Relaxed structures from a DFT study of Zr(OEt)4 adsorbed on bare Cu(111)

They can include metastable forms and reference structures, such as a clean host or a free molecule. Learned potentials proposed many of the starting structures, and made any amorphous part.

The free adsorbate (C8H20O4Zr), relaxed in vdW-DF2:
33
C8H20O4Zr
Zr -0.002 0.008 0.002
C -3.21 1.61 -2.002
C -1.719 1.85 -2.265
O -0.908 1.106 -1.36
H -3.818 2.186 -2.705
H -3.454 0.552 -2.119
H -3.473 1.914 -0.986
H -1.463 1.555 -3.289
H -1.482 2.914 -2.156
C 3.667 -1.711 -0.692
C 2.337 -2.007 -1.395
O 1.287 -1.194 -0.878
H 3.584 -1.906 0.38
H 3.949 -0.665 -0.831
H 4.461 -2.343 -1.099
H 2.064 -3.06 -1.262
H 2.428 -1.82 -2.471
C 3.277 1.613 1.878
C 1.801 1.955 2.109
O 0.952 1.177 1.268
H 3.463 0.558 2.094
H 3.558 1.807 0.841
H 3.914 2.218 2.529
H 1.621 3.017 1.902
H 1.527 1.768 3.153
C -3.731 -1.526 0.808
C -2.42 -1.786 1.558
O -1.339 -1.06 0.979
H -3.983 -0.463 0.835
H -3.642 -1.832 -0.237
H -4.549 -2.089 1.265
H -2.519 -1.49 2.609
H -2.177 -2.855 1.535
